Relaxed point defects in Rb2Al2Si3O10 (Fdd2)

Each is one defect in a periodic cell, named by the atoms that it adds and removes. Nearby atoms may have rearranged, and its site needn't be the most stable one. Unless it was free, the lattice is the bulk crystal's, which may come from another functional.

P in place of one Si atom (Al12O60PRb12Si17, charge +1), loosely relaxed in r2SCAN:
102
Lattice="-8.6328 9.3028 0 -8.6328 -9.3028 0 -8.6328 0 9.7814" pbc="T T T"
Rb -7.796 -5.811 0.002
Rb -9.448 5.797 0.003
O -16.128 -0.745 0.12
O -1.108 0.697 0.085
O -11.169 -5.594 0.393
O -6.113 5.592 0.443
Si -12.955 4.661 0.784
O -12.012 -3.146 1.049
O -5.254 3.133 1.027
Al -12.243 -6.382 1.538
O -3.279 1.196 1.488
Si -10.4 -8.692 1.593
Al -13.654 -2.944 1.587
O -13.983 -1.216 1.571
Rb -5.066 -1.182 1.565
O -9.324 -1.143 1.59
Si -15.494 -0.618 1.638
O -7.803 1.105 1.589
Rb -12.213 1.214 1.667
O -11.863 5.462 1.705
O -14.021 3.914 1.778
O -15.451 0.934 2.092
O -10.457 8.379 2.095
Si -8.631 0.025 2.428
O -9.569 -7.766 2.609
O -16.349 -1.519 2.657
O -16.248 3.464 3.112
O -12.104 -5.74 3.159
O -13.785 -3.619 3.193
Rb -9.566 -3.634 3.169
Al -17.981 -1.706 3.211
Al -16.574 1.736 3.18
Rb -7.772 3.65 3.172
Si -14.747 4.058 3.25
Si -11.234 5.332 3.225
O -9.707 5.878 3.178
O -7.497 -0.716 3.429
O -9.723 0.75 3.386
O -11.246 3.787 3.694
O -14.814 5.616 3.703
Si -12.945 -4.693 4.047
O -12.088 6.289 4.208
O -13.947 3.182 4.336
O -11.939 1.235 4.748
O -5.5 -1.175 4.817
O -18.071 -1.072 4.839
O -16.51 1.127 4.813
Al -12.296 2.959 4.824
Al -13.699 6.367 4.815
Rb -11.956 -8.123 4.861
Rb -13.751 -1.196 4.879
P -6.935 -0.643 4.876
Si -10.437 0.644 4.871
O -13.988 -5.53 4.99
O -11.895 -3.892 5.012
O -10.47 -0.903 5.347
O -6.92 0.803 5.352
Si -17.253 0.013 5.702
O -7.751 -1.544 5.779
O -9.604 1.55 5.902
O -16.196 -5.877 6.345
O -9.676 -3.478 6.346
Al -9.401 -1.755 6.431
O -12.162 3.594 6.444
Si -14.671 -5.322 6.479
Si -11.194 -4.051 6.496
Rb -18.045 -3.486 6.52
Al -7.993 1.744 6.469
Rb -16.458 3.46 6.531
O -13.745 5.793 6.45
O -16.137 -0.753 6.62
O -18.311 0.768 6.696
O -14.67 -3.761 6.9
O -19.81 3.701 6.948
Si -12.955 4.684 7.319
O -13.899 -6.243 7.544
O -11.965 -3.118 7.555
O -13.966 -1.212 8.02
O -9.32 -1.155 8.049
O -16.491 -8.204 8.067
Al -13.624 -2.937 8.054
Si -15.479 -0.633 8.128
O -20.515 1.184 8.066
Al -20.889 2.898 8.088
Si -19 0.612 8.186
Rb -12.192 1.215 8.163
O -20.51 -3.84 8.272
Rb -22.213 -1.206 8.304
O -14.04 3.907 8.263
O -19.044 -0.941 8.639
O -15.45 0.911 8.616
Si -8.605 -0.026 8.945
O -16.307 -1.56 9.147
O -18.186 1.508 9.241
O -13.762 -3.574 9.673
O -18.305 -3.466 9.681
Al -17.927 -1.752 9.725
Al -16.538 1.725 9.731
O -20.809 3.546 9.707
O -16.217 3.452 9.672
Si -19.826 -4.03 9.763
Si -14.707 4.042 9.765

P in place of one Si atom (Al12O60PRb12Si17, charge -1), loosely relaxed in r2SCAN:
102
Lattice="-8.6328 9.3028 0 -8.6328 -9.3028 0 -8.6328 0 9.7814" pbc="T T T"
Rb -7.727 -5.526 0.003
Si -6.135 4.02 0.034
Rb -9.389 5.875 0.037
O -16.182 -0.701 0.098
O -1.349 0.446 0.125
O -11.127 -5.603 0.441
O -6.189 5.566 0.506
Si -12.872 4.649 0.82
O -5.219 3.138 1.012
O -12.07 -3.219 1.075
O -9.99 -0.735 1.109
O -13.994 -1.219 1.485
O -7.948 0.956 1.529
Al -12.233 -6.357 1.596
Al -13.696 -2.943 1.597
Si -15.489 -0.602 1.584
Rb -12.179 1.151 1.633
Si -10.474 -8.75 1.683
Rb -5.53 -1.131 1.703
O -3.319 1.215 1.651
O -13.953 3.849 1.749
O -11.823 5.423 1.803
O -15.39 0.946 2.028
Si -8.875 -0.235 2.197
O -10.516 8.366 2.292
O -9.501 -7.78 2.52
O -16.353 -1.498 2.597
O -8.068 -1.477 2.716
Al -16.516 1.737 3.107
O -16.173 3.457 3.098
O -12.129 -5.673 3.2
Rb -9.539 -3.655 3.157
O -13.77 -3.521 3.246
Al -17.937 -1.753 3.247
Si -14.647 4.001 3.243
O -9.645 5.831 3.209
O -9.805 0.634 3.282
Si -11.178 5.301 3.314
Rb -8.007 3.198 3.352
O -14.634 5.541 3.705
O -11.147 3.753 3.79
Si -12.953 -4.617 4.091
O -13.862 3.036 4.266
O -11.994 6.217 4.356
O -16.405 1.074 4.709
O -5.33 -1.128 4.849
Si -10.29 0.585 4.834
Al -13.661 6.431 4.846
Rb -12.166 -8.121 4.861
O -17.93 -1.169 4.878
Rb -13.635 -1.128 4.948
P -6.754 -0.344 4.937
O -11.787 1.229 4.911
Al -12.241 2.911 4.873
O -14.004 -5.45 5.034
O -11.887 -3.836 5.057
O -10.405 -0.938 5.354
Si -17.191 0.03 5.639
O -7.574 -1.472 5.723
O -9.269 1.46 5.726
O -6.465 0.72 6.144
O -9.602 -3.432 6.343
Al -9.192 -1.719 6.33
O -18.325 0.89 6.449
O -16.155 -5.845 6.483
Si -14.65 -5.246 6.54
Si -11.125 -3.97 6.515
Rb -18.172 -3.523 6.494
Rb -16.532 3.43 6.539
O -12.239 3.562 6.493
O -13.8 5.776 6.462
O -16.096 -0.63 6.651
Al -7.834 1.732 6.653
O -14.655 -3.68 6.945
O -19.718 3.781 6.974
Si -13.045 4.667 7.341
O -13.813 -6.09 7.619
O -11.921 -3.069 7.585
Si -18.992 0.638 7.944
O -20.499 1.24 7.949
O -9.223 -1.103 7.956
Al -13.574 -2.912 8.108
O -13.982 -1.212 8.096
Rb -22.356 -1.099 8.13
Al -20.797 2.964 8.095
O -19.022 -0.964 8.181
Si -15.484 -0.6 8.174
O -16.761 -7.946 8.322
O -20.593 -3.892 8.306
Rb -12.298 1.222 8.267
O -14.155 3.917 8.282
O -15.373 0.932 8.682
Si -8.714 0.014 8.981
O -18.121 1.503 8.972
O -16.407 -1.502 9.131
Al -18.106 -1.659 9.526
O -18.392 -3.4 9.599
O -13.682 -3.579 9.718
Al -16.579 1.67 9.74
O -20.671 3.578 9.73
Si -19.866 -4.048 9.773
O -16.265 3.407 9.767

P in place of one Si atom (Al12O60PRb12Si17, atomic moments summing to 0.6 μB), loosely relaxed in r2SCAN:
102
Lattice="-8.6328 9.3028 0 -8.6328 -9.3028 0 -8.6328 0 9.7814" pbc="T T T"
Rb -7.763 -5.668 0.002
Rb -9.412 5.852 0.023
O -16.193 -0.745 0.133
O -1.272 0.559 0.11
O -11.175 -5.608 0.384
O -6.157 5.58 0.479
Si -12.915 4.643 0.794
O -5.244 3.121 0.971
O -12.026 -3.177 1.061
O -9.523 -1.088 1.448
Al -12.254 -6.373 1.548
O -14.001 -1.213 1.526
Al -13.665 -2.936 1.577
Rb -5.18 -1.169 1.594
Si -15.508 -0.617 1.625
O -7.8 1.012 1.583
Rb -12.148 1.146 1.623
O -3.331 1.197 1.575
Si -10.468 -8.728 1.651
O -11.857 5.455 1.74
O -13.982 3.853 1.75
O -15.439 0.934 2.067
O -10.518 8.367 2.215
Si -8.661 -0.098 2.379
O -9.561 -7.774 2.569
O -16.362 -1.507 2.654
Al -16.572 1.727 3.145
O -16.224 3.446 3.086
O -12.136 -5.715 3.158
O -13.758 -3.549 3.213
Rb -9.453 -3.515 3.198
Al -17.976 -1.724 3.247
Si -14.704 3.997 3.229
O -9.695 5.859 3.202
O -7.656 -1.048 3.274
O -9.737 0.71 3.321
Rb -7.936 3.433 3.306
Si -11.23 5.331 3.26
O -11.212 3.783 3.731
O -14.749 5.547 3.673
Si -12.939 -4.648 4.053
O -13.917 3.071 4.283
O -12.073 6.272 4.257
O -5.487 -1.139 4.619
P -6.916 -0.483 4.811
O -16.493 1.102 4.769
O -11.827 1.254 4.843
Al -12.278 2.946 4.841
Al -13.727 6.43 4.774
Rb -12.157 -8.13 4.896
Rb -13.69 -1.158 4.905
O -18.024 -1.127 4.883
Si -10.33 0.626 4.854
O -13.994 -5.472 4.999
O -11.864 -3.878 5.019
O -10.422 -0.919 5.324
O -7.665 -1.512 5.73
Si -17.235 0.016 5.689
O -9.365 1.489 5.802
O -6.542 0.71 5.895
O -9.632 -3.447 6.345
O -16.16 -5.864 6.424
Al -9.284 -1.727 6.375
O -13.785 5.842 6.419
Si -14.651 -5.273 6.501
Si -11.147 -4.017 6.497
Rb -18.154 -3.542 6.499
Rb -16.524 3.442 6.527
O -12.229 3.621 6.45
O -16.111 -0.698 6.636
O -18.312 0.819 6.626
Al -7.84 1.717 6.587
O -14.662 -3.709 6.909
O -19.737 3.735 6.961
Si -13.033 4.725 7.305
O -13.834 -6.15 7.571
O -11.942 -3.11 7.562
O -9.271 -1.117 7.994
O -20.503 1.213 8.039
Al -13.594 -2.932 8.072
O -13.96 -1.214 8.059
Rb -22.45 -1.045 8.099
Si -15.472 -0.628 8.149
Si -18.998 0.61 8.111
Al -20.827 2.938 8.09
Rb -12.265 1.261 8.211
O -14.143 3.957 8.234
O -16.621 -8.051 8.254
O -20.585 -3.842 8.283
O -19.045 -0.964 8.471
O -15.412 0.91 8.653
Si -8.678 -0.001 8.982
O -16.33 -1.559 9.142
O -18.164 1.456 9.192
O -18.347 -3.469 9.611
Al -17.987 -1.749 9.631
O -13.732 -3.598 9.682
O -16.254 3.425 9.715
O -20.719 3.562 9.718
Si -19.86 -4.043 9.75
Al -16.54 1.688 9.756
Si -14.752 4.041 9.769

F in place of one O atom (Al12FO59Rb12Si18, charge -1), loosely relaxed in r2SCAN:
102
Lattice="-8.6328 9.3028 0 -8.6328 -9.3028 0 -8.6328 0 9.7814" pbc="T T T"
Si -11.235 -3.961 0.042
Rb -8.018 -5.887 0.122
O -16.336 -0.926 0.063
O -1.165 0.748 0.08
O -6.077 5.544 0.422
O -11.188 -5.52 0.485
Si -12.907 4.615 0.787
O -5.246 3.045 0.956
O -12.053 -3.042 1.071
O -14.096 -1.122 1.419
O -7.896 1.146 1.538
Al -12.262 -6.37 1.584
Al -13.724 -2.835 1.552
O -9.446 -1.067 1.586
Si -15.665 -0.574 1.592
Rb -12.141 1.116 1.62
O -3.192 1.238 1.646
Si -10.301 -8.655 1.658
Rb -5.026 -1.206 1.684
O -11.749 5.371 1.66
O -13.909 3.865 1.832
O -10.372 8.394 2.115
Si -8.659 0.049 2.433
O -16.298 -1.731 2.59
O -17.984 1.539 2.587
Al -16.218 1.477 3.082
O -16.1 3.302 3.105
O -12.245 -5.709 3.193
O -13.779 -3.478 3.181
Al -17.921 -1.783 3.193
F -14.41 1.282 3.245
Si -11.187 5.244 3.206
O -9.675 5.81 3.174
Rb -9.396 -3.537 3.257
Rb -7.864 3.507 3.267
Si -14.684 4.054 3.279
O -7.547 -0.689 3.373
O -9.745 0.822 3.383
O -14.873 5.643 3.626
O -11.143 3.703 3.692
Si -13.013 -4.586 4.051
O -12.095 6.164 4.157
O -13.832 3.491 4.524
O -18.036 -1.208 4.838
O -5.379 -1.22 4.76
Rb -13.844 -1.023 4.809
O -16.456 0.964 4.786
Al -13.708 6.34 4.774
Rb -12.128 -8.134 4.866
Si -6.878 -0.616 4.876
Si -10.413 0.643 4.883
O -11.911 1.262 4.857
Al -12.219 2.993 4.884
O -14.118 -5.342 4.994
O -11.905 -3.86 5.008
O -10.458 -0.93 5.259
O -6.807 0.92 5.382
Si -17.262 -0.077 5.68
O -7.735 -1.531 5.884
O -9.546 1.49 5.935
O -16.256 -5.864 6.431
O -9.701 -3.459 6.368
Al -9.383 -1.729 6.395
Rb -16.447 3.398 6.404
O -13.704 5.783 6.434
Si -14.745 -5.276 6.516
Si -11.212 -4.045 6.49
Al -7.922 1.707 6.49
O -12.012 3.638 6.506
Rb -18.09 -3.527 6.569
O -18.364 0.714 6.601
O -16.21 -0.833 6.69
O -19.809 3.695 6.909
O -14.778 -3.749 7.037
Si -12.916 4.696 7.321
O -13.892 -6.237 7.477
O -12.023 -3.171 7.566
O -9.541 -1.065 7.994
O -20.546 1.166 7.987
Al -20.895 2.887 8.035
O -16.486 -8.244 8.109
Al -13.652 -2.943 8.113
O -13.992 -1.219 8.078
Rb -22.473 -1.133 8.148
Si -19.029 0.603 8.104
Si -15.511 -0.651 8.167
Rb -12.183 1.182 8.163
O -14.013 3.876 8.222
O -20.537 -3.805 8.327
O -19.042 -0.933 8.604
O -15.479 0.913 8.587
Si -8.712 -0.043 8.921
O -18.207 1.544 9.114
O -16.32 -1.532 9.241
O -16.209 3.452 9.613
O -13.727 -3.578 9.741
O -18.336 -3.426 9.732
Al -16.58 1.739 9.68
O -20.821 3.503 9.659
Si -14.686 4.004 9.727
Al -17.967 -1.711 9.751
Rb -17.969 5.846 9.774

F in place of one O atom (Al12FO59Rb12Si18, atomic moments summing to 0.5 μB), loosely relaxed in r2SCAN:
102
Lattice="-8.6328 9.3028 0 -8.6328 -9.3028 0 -8.6328 0 9.7814" pbc="T T T"
Si -11.157 -4.023 0.031
O -1.137 0.697 0.037
Rb -7.916 -5.906 0.06
O -6.033 5.512 0.428
O -11.107 -5.575 0.488
Si -12.957 4.661 0.818
O -5.199 3.018 0.954
O -11.962 -3.128 1.097
O -14.019 -1.214 1.313
Si -15.557 -0.672 1.361
Al -13.629 -2.918 1.532
O -7.828 1.099 1.532
Si -10.273 -8.696 1.602
Al -12.22 -6.372 1.59
O -9.424 -1.091 1.604
Rb -12.136 1.13 1.623
Rb -5.047 -1.147 1.665
O -3.124 1.25 1.677
O -11.836 5.416 1.744
O -14.021 3.891 1.797
O -10.377 8.366 2.061
Si -8.607 0.019 2.43
O -17.844 1.438 2.481
O -16.271 -1.414 2.607
F -14.9 1.067 2.915
O -9.617 5.87 3.108
O -12.225 -5.695 3.197
O -13.783 -3.484 3.181
Rb -9.516 -3.493 3.249
Al -17.895 -1.712 3.164
Si -11.137 5.306 3.234
O -16.176 3.498 3.25
Rb -7.893 3.457 3.269
Si -14.669 4.108 3.299
O -7.503 -0.738 3.369
O -9.673 0.832 3.372
Al -16.418 1.767 3.386
O -11.091 3.761 3.715
O -14.703 5.676 3.684
Si -13.032 -4.601 4.061
O -11.958 6.229 4.264
O -13.828 3.286 4.393
O -18.004 -1.101 4.788
Rb -13.869 -1.046 4.811
Si -10.395 0.623 4.841
O -11.895 1.24 4.752
Al -12.185 2.974 4.844
Al -13.589 6.411 4.829
O -13.976 8.125 4.827
Si -6.87 -0.626 4.883
Rb -12.272 -8.056 4.958
O -14.142 -5.374 4.986
O -11.955 -3.868 5.042
O -16.575 1.191 5.005
O -10.448 -0.957 5.187
O -6.84 0.923 5.352
Si -17.332 -0.011 5.753
O -7.731 -1.548 5.883
O -9.581 1.465 5.942
O -9.725 -3.477 6.349
Al -9.394 -1.751 6.346
O -13.664 5.757 6.446
O -16.271 -5.88 6.454
Si -14.759 -5.286 6.518
Si -11.236 -4.055 6.51
Rb -18.072 -3.481 6.543
Al -7.947 1.692 6.477
O -12.036 3.59 6.475
Rb -16.433 3.595 6.558
O -16.254 -0.799 6.695
O -18.502 0.668 6.658
O -14.781 -3.749 7.015
O -19.82 3.69 6.952
Si -12.89 4.656 7.328
O -13.898 -6.227 7.495
O -12.026 -3.174 7.596
O -9.602 -1.089 7.936
O -14.005 -1.214 8.023
O -16.465 -8.317 8.074
Al -13.668 -2.937 8.106
Rb -22.428 -1.141 8.079
O -20.59 1.183 8.131
Rb -12.175 1.155 8.141
Al -20.913 2.91 8.094
Si -15.513 -0.63 8.159
Si -19.08 0.593 8.192
O -13.995 3.852 8.229
O -20.485 -3.873 8.329
O -15.461 0.931 8.572
O -19.087 -0.945 8.685
Si -8.724 -0.109 8.85
O -16.315 -1.506 9.24
O -18.2 1.53 9.158
O -16.19 3.438 9.639
O -18.272 -3.457 9.706
O -13.754 -3.537 9.747
Al -16.56 1.722 9.689
O -20.831 3.558 9.71
Si -14.66 3.972 9.738
Rb -18.14 5.757 9.695
O -16.362 8.218 9.732
Al -17.951 -1.731 9.766
